Relaxed structures: P21/c Ba3As14(010) on Pm-3m BaSnO3(110)

1 cell of Ba3As14(010) on 3 of BaSnO3(110), with [100] along [1-11]; the film is strained by +3.8% and +0.3% in the plane and −1.0% along its normal. The learned potential PET-MAD placed the film on the substrate, for up to three pairs of terminations. DFT then relaxed up to 6 Å on each side of the interface, with the rest of the substrate held and the rest of the film rigid, and the same atoms of each slab alone.

The interface (56 As, 33 Ba, 63 O and 21 Sn atoms), relaxed in r2SCAN+rVV10:
173
Lattice="4.1233 5.8312 0 -8.2465 5.8312 0 0 0 61.44" pbc="T T F"
O -6.184 4.471 6.539
O -2.061 4.47 6.539
O 2.063 4.471 6.539
Ba -4.122 5.684 7.548
Ba 0.001 5.684 7.548
Ba -4.122 11.515 7.548
O 0.001 2.621 7.691
O -4.122 8.452 7.691
O 0.001 8.452 7.691
Sn -2.06 2.974 7.788
Sn 2.063 2.974 7.788
Sn -2.06 8.805 7.788
O -6.185 7.136 8.987
O -2.061 7.136 8.987
O 2.062 7.136 8.987
O -2.065 4.23 9.359
O 2.058 4.23 9.359
O -2.065 10.061 9.359
O -0.001 0.017 10.618
Sn -6.185 5.826 10.622
O -4.124 5.848 10.618
Sn -2.062 5.826 10.622
O -0.001 5.848 10.618
Sn 2.061 5.826 10.622
Ba -0.002 2.889 10.669
Ba -4.126 8.72 10.669
Ba -0.003 8.72 10.669
O -2.062 1.458 12.091
O -6.185 4.373 12.091
O -2.062 4.373 12.091
O 2.062 4.373 12.091
O -6.185 7.289 12.091
O -2.062 7.289 12.091
Ba 0 0 13.549
O -4.123 2.916 13.549
Sn -2.062 2.916 13.549
O 0 2.916 13.549
Sn 2.062 2.916 13.549
Ba -4.123 5.831 13.549
Ba 0 5.831 13.549
O -4.123 8.747 13.549
Sn -2.062 8.747 13.549
O -2.062 1.458 15.007
O -6.185 4.373 15.007
O -2.062 4.373 15.007
O 2.062 4.373 15.007
O -6.185 7.289 15.007
O -2.062 7.289 15.007
O 0 0 16.465
Ba -4.123 2.916 16.465
Ba 0 2.916 16.465
Sn -6.185 5.831 16.465
O -4.123 5.831 16.465
Sn -2.062 5.831 16.465
O 0 5.831 16.465
Sn 2.062 5.831 16.465
Ba -4.123 8.747 16.465
O -2.062 1.458 17.923
O -6.185 4.373 17.923
O -2.062 4.373 17.923
O 2.062 4.373 17.923
O -6.185 7.289 17.923
O -2.062 7.289 17.923
Ba 0 0 19.38
O -4.123 2.916 19.38
Sn -2.062 2.916 19.38
O 0 2.916 19.38
Sn 2.062 2.916 19.38
Ba -4.123 5.831 19.38
Ba 0 5.831 19.38
O -4.123 8.747 19.38
Sn -2.062 8.747 19.38
O -2.062 1.458 20.838
O -6.185 4.373 20.838
O -2.062 4.373 20.838
O 2.062 4.373 20.838
O -6.185 7.289 20.838
O -2.062 7.289 20.838
O 0.002 0.037 22.282
Ba -0.013 2.918 22.272
Sn -6.18 5.813 22.297
O -4.123 5.808 22.35
Sn -2.054 5.822 22.326
O 0.008 5.839 22.299
Sn 2.059 5.843 22.264
Ba -4.09 8.705 22.283
Ba -0.007 8.74 22.323
O 2.102 4.334 23.632
O -1.972 4.317 23.732
O -2.158 10.123 23.684
O -2.046 7.219 23.849
O 2.056 7.233 23.819
O -6.175 7.21 23.857
O -4.103 2.978 25.073
Sn 2.082 3.004 25.13
Ba 4.114 5.835 25.061
O 0.05 2.766 25.209
Ba 0.05 5.829 25.212
Sn -2.046 2.929 25.264
Ba -4.158 5.733 25.307
O -4.165 8.462 25.323
Sn -2.066 8.775 25.293
O 2.256 4.4 26.502
O -6.428 4.586 26.477
O -1.943 4.611 26.486
As -1.913 7.495 27.741
As 1.856 7.412 27.806
Ba -4.096 9.863 28.245
As -1.509 5.125 28.262
As -4.167 3.068 28.439
As 0.917 5.335 28.761
As -4.832 7.787 30.749
As -0.216 8.531 30.758
Ba -0.98 1.834 30.897
As -0.054 6.11 30.862
As -6.213 6.019 31.549
As 2.588 4.093 31.769
As -3.591 8.762 32.673
Ba -3.127 5.025 32.879
As 0.781 3.443 33.263
As -2.41 1.732 33.728
As -6.694 6.998 33.734
As -0.502 6.998 34.534
As -4.486 7.565 34.554
As -1.285 9.273 35.012
Ba 3.031 4.993 35.396
As -1.576 3.027 35.58
As -3.64 4.144 36.478
As 0.098 6.077 36.72
As -7.099 7.087 37.47
Ba -2.858 7.507 37.524
As -2.759 2.117 37.581
As -5.816 8.948 38.328
As -6.215 5.046 38.564
As -0.02 0.335 39.483
Ba -0.503 4.193 39.66
As -4.44 5.737 40.023
As -1.24 7.457 40.486
As -5.204 8.016 40.501
As 0.835 1.625 41.33
As 0.976 8.011 41.31
As 1.743 5.735 41.792
Ba -2.557 10.033 42.151
As -2.082 6.164 42.337
As -0.031 5.04 43.251
As -3.756 3.111 43.487
As -4.811 7.94 44.235
Ba -0.789 1.679 44.289
As -0.912 7.08 44.348
As -6.08 6.069 45.095
As 2.546 4.141 45.33
As -3.639 8.854 46.242
Ba -3.154 4.99 46.431
As 0.781 3.443 46.801
As -2.41 1.732 47.267
As -6.694 6.998 47.273
As -0.502 6.998 48.073
As -4.486 7.565 48.093
As -1.285 9.273 48.551
Ba 3.031 4.993 48.934
As -1.565 3.006 49.132
As -3.641 4.166 49.998
As 0.062 6.063 50.259
As -7.036 6.806 51.038
Ba -2.86 7.567 50.979
As -2.829 2.086 51.094
As -5.799 8.755 51.687
As -6.044 4.94 52.363
Ba -0.478 3.668 52.701
As -8.074 6.035 53.246
As -4.205 5.872 53.535
As -5.128 8.079 53.958
As 0.93 1.736 54.879

The strained slab of P21/c Ba3As14(010) alone (56 As and 12 Ba atoms), relaxed in r2SCAN+rVV10:
68
Lattice="4.1233 5.8312 0 -8.2465 5.8312 0 0 0 40.96" pbc="T T F"
As -0.98 7.552 6.487
As -2.948 2.275 7.433
As 2.084 5.89 7.792
As -1.767 6.023 8.114
Ba -2.411 9.468 8.65
As 0.268 4.955 9.001
As -3.626 2.935 9.717
Ba -0.676 1.735 10.344
As -4.789 7.902 10.304
As -0.733 6.797 10.353
As -5.996 6.037 11.157
As 2.617 4.134 11.361
As -3.548 8.838 12.274
Ba -2.984 4.972 12.445
As 0.877 3.44 12.838
As -2.314 1.729 13.303
As -6.597 6.995 13.31
As -0.406 6.995 14.11
As -4.39 7.562 14.13
As -1.189 9.27 14.588
Ba 3.127 4.989 14.971
As -1.48 3.024 15.155
As -3.544 4.141 16.054
As 0.194 6.074 16.296
As -7.003 7.083 17.046
Ba -2.762 7.504 17.1
As -2.663 2.113 17.156
As -5.72 8.944 17.903
As -6.119 5.043 18.14
As 0.076 0.332 19.059
Ba -0.407 4.189 19.236
As -4.344 5.734 19.599
As -1.144 7.454 20.061
As -5.107 8.013 20.076
As 0.931 1.622 20.906
As -3.051 2.176 20.886
As 1.84 5.732 21.367
Ba -2.461 10.029 21.727
As -1.986 6.161 21.913
As 0.066 5.037 22.827
As -3.66 3.108 23.062
As -4.715 7.937 23.811
Ba -0.693 1.676 23.864
As -0.816 7.077 23.924
As -5.983 6.066 24.67
As 2.642 4.138 24.905
As -3.543 8.851 25.817
Ba -3.058 4.987 26.006
As 0.877 3.44 26.377
As -2.314 1.729 26.842
As -6.597 6.995 26.848
As -0.406 6.995 27.648
As -4.39 7.562 27.669
As -1.189 9.27 28.126
Ba 3.127 4.989 28.51
As -1.469 3.002 28.708
As -3.545 4.163 29.573
As 0.159 6.06 29.834
As -6.939 6.803 30.613
Ba -2.764 7.564 30.555
As -2.733 2.083 30.669
As -5.703 8.752 31.263
As -5.948 4.936 31.939
Ba -0.382 3.665 32.276
As -7.978 6.032 32.822
As -4.109 5.869 33.111
As -5.032 8.076 33.533
As 1.027 1.733 34.454
